Relaxed structures from a DFT study of HfCl4 adsorbed on bare β-Si3N4(10-10)

They can include metastable forms and reference structures, such as a clean host or a free molecule. Learned potentials proposed many of the starting structures, and made any amorphous part.

A slab (Cl4H12HfN48Si36), relaxed in r2SCAN+rVV10 with the first 48 atoms held:
101
Lattice="11.5584 0 0 -1.5723 11.451 0 0 0 27" pbc="T T F"
H 10.957 0.417 5
H 8.768 2.325 5
H 6.58 4.234 5
H 4.391 6.143 5
H 2.203 8.051 5
H 0.014 9.96 5
H 4.838 0.961 6.159
H 2.649 2.869 6.159
H 0.461 4.778 6.159
H 9.831 6.686 6.159
H 7.642 8.595 6.159
H 5.454 10.504 6.159
Si 10.872 0.317 6.477
Si 8.683 2.225 6.477
Si 6.495 4.134 6.477
Si 4.306 6.042 6.477
Si 2.118 7.951 6.477
Si -0.071 9.859 6.477
N 5.232 0.477 6.955
N 9.247 0.663 6.975
N 3.044 2.386 6.955
N 7.058 2.571 6.975
N 0.855 4.294 6.955
N 4.87 4.48 6.975
N 10.225 6.203 6.955
N 2.681 6.388 6.975
N 8.037 8.111 6.955
N 0.493 8.297 6.975
N 5.848 10.02 6.955
N 9.863 10.205 6.975
N 0.355 1.511 7.179
N 9.725 3.42 7.179
N 7.536 5.328 7.179
N 5.348 7.237 7.179
N 3.159 9.145 7.179
N 0.971 11.054 7.179
Si 1.998 1.187 7.629
Si -0.191 3.095 7.629
Si 9.18 5.003 7.629
Si 6.991 6.912 7.629
Si 4.803 8.82 7.629
Si 2.614 10.729 7.629
Si 6.138 1.516 7.997
Si 3.95 3.425 7.997
Si 1.761 5.333 7.997
Si -0.427 7.242 7.997
Si 8.943 9.15 7.997
Si 6.754 11.059 7.997
N 7.286 0.615 8.905
N 5.052 2.504 8.918
N 2.887 4.409 8.915
N 0.697 6.348 8.907
N 10.084 8.237 8.897
N 7.867 10.156 8.899
N 1.938 1.097 9.447
N -0.018 3.232 9.357
N 7.145 7.063 9.357
N 2.752 10.896 9.358
N 9.164 4.955 9.465
N 4.778 8.78 9.465
Si 3.474 0.534 10.403
Si 1.172 2.541 10.404
Si 10.64 4.349 10.403
Si 8.385 6.351 10.393
Si 6.268 8.199 10.393
Si 3.977 10.159 10.404
Si -0.672 11.364 10.49
Si 10.218 8.384 10.644
Si 8.011 10.306 10.646
Si 7.421 0.752 10.661
Si 5.214 2.631 10.669
Si 2.994 4.57 10.666
Si 0.83 6.497 10.663
Si 8.099 3.707 10.835
Si 3.68 7.56 10.835
N 9.793 10.123 10.772
N 6.969 2.463 10.89
N 2.589 6.283 10.89
N 4.711 4.293 11.03
N 9.138 0.508 11.062
N 0.359 8.164 11.062
N 9.632 3.217 11.327
N 7.398 5.174 11.341
Si 5.779 5.506 11.29
N 5.231 7.064 11.339
N 2.988 9.012 11.33
N 0.282 1.276 11.394
N 4.229 1.547 11.4
N 2.071 3.433 11.395
N -0.094 5.356 11.356
N 9.254 7.299 11.366
N 7.085 9.188 11.369
N 0.764 10.934 11.392
N 4.861 11.117 11.353
Si 10.148 1.66 11.732
Si 1.374 9.312 11.732
Hf 1.215 0.271 13.272
Cl 10.466 1.694 13.838
Cl 1.369 9.634 13.838
Cl 9.79 10.102 14.119
Cl 2.287 1.504 14.864

A slab (Cl4H12HfN48Si36), relaxed in r2SCAN+rVV10 with the first 48 atoms held:
101
Lattice="11.5584 0 0 -1.5723 11.451 0 0 0 27" pbc="T T F"
H 10.957 0.417 5
H 8.768 2.325 5
H 6.58 4.234 5
H 4.391 6.143 5
H 2.203 8.051 5
H 0.014 9.96 5
H 4.838 0.961 6.159
H 2.649 2.869 6.159
H 0.461 4.778 6.159
H 9.831 6.686 6.159
H 7.642 8.595 6.159
H 5.454 10.504 6.159
Si 10.872 0.317 6.477
Si 8.683 2.225 6.477
Si 6.495 4.134 6.477
Si 4.306 6.042 6.477
Si 2.118 7.951 6.477
Si -0.071 9.859 6.477
N 5.232 0.477 6.955
N 9.247 0.663 6.975
N 3.044 2.386 6.955
N 7.058 2.571 6.975
N 0.855 4.294 6.955
N 4.87 4.48 6.975
N 10.225 6.203 6.955
N 2.681 6.388 6.975
N 8.037 8.111 6.955
N 0.493 8.297 6.975
N 5.848 10.02 6.955
N 9.863 10.205 6.975
N 0.355 1.511 7.179
N 9.725 3.42 7.179
N 7.536 5.328 7.179
N 5.348 7.237 7.179
N 3.159 9.145 7.179
N 0.971 11.054 7.179
Si 1.998 1.187 7.629
Si -0.191 3.095 7.629
Si 9.18 5.003 7.629
Si 6.991 6.912 7.629
Si 4.803 8.82 7.629
Si 2.614 10.729 7.629
Si 6.138 1.516 7.997
Si 3.95 3.425 7.997
Si 1.761 5.333 7.997
Si -0.427 7.242 7.997
Si 8.943 9.15 7.997
Si 6.754 11.059 7.997
N 7.268 0.631 8.928
N 5.09 2.511 8.933
N 2.871 4.417 8.912
N 0.708 6.33 8.912
N 10.059 8.244 8.915
N 7.88 10.139 8.912
N 9.341 5.179 9.323
N 2.148 1.292 9.365
N -0.213 3.006 9.446
N 4.913 8.968 9.381
N 2.78 10.877 9.368
N 6.922 6.834 9.47
Si 3.328 0.45 10.31
Si 1.247 2.426 10.393
Si 10.483 4.373 10.36
Si 8.398 6.184 10.393
Si 6.147 8.216 10.407
Si 3.948 10.049 10.36
Si 7.428 0.737 10.637
Si 5.176 2.698 10.637
Si 2.982 4.531 10.666
Si 0.747 6.416 10.675
Si 10.155 8.29 10.679
Si 7.973 10.247 10.667
Si 10.227 1.786 10.793
Si 5.876 5.587 10.844
N 9.135 0.506 10.909
N 4.733 4.353 10.891
N 0.304 8.075 10.995
N 2.479 6.176 11.055
N 9.674 9.971 11.055
N 9.462 3.203 11.185
N 0.211 1.286 11.314
N 4.214 1.462 11.349
N 6.801 2.284 11.308
N 7.384 5.034 11.3
N -0.148 5.243 11.348
N 5.159 7.048 11.341
Si 3.54 7.393 11.305
Si -0.812 11.178 11.293
N 2.133 3.349 11.374
N 9.133 7.236 11.365
N 2.966 8.957 11.389
N 6.934 9.232 11.38
N 0.817 10.82 11.366
N 4.788 11.122 11.385
Si 1.279 9.188 11.796
Si 7.938 3.526 11.867
Hf 5.463 0.943 12.849
Cl 0.937 8.916 13.787
Cl 8.226 3.379 13.873
Cl 5.052 2.927 14.075
Cl 3.455 10.799 14.473
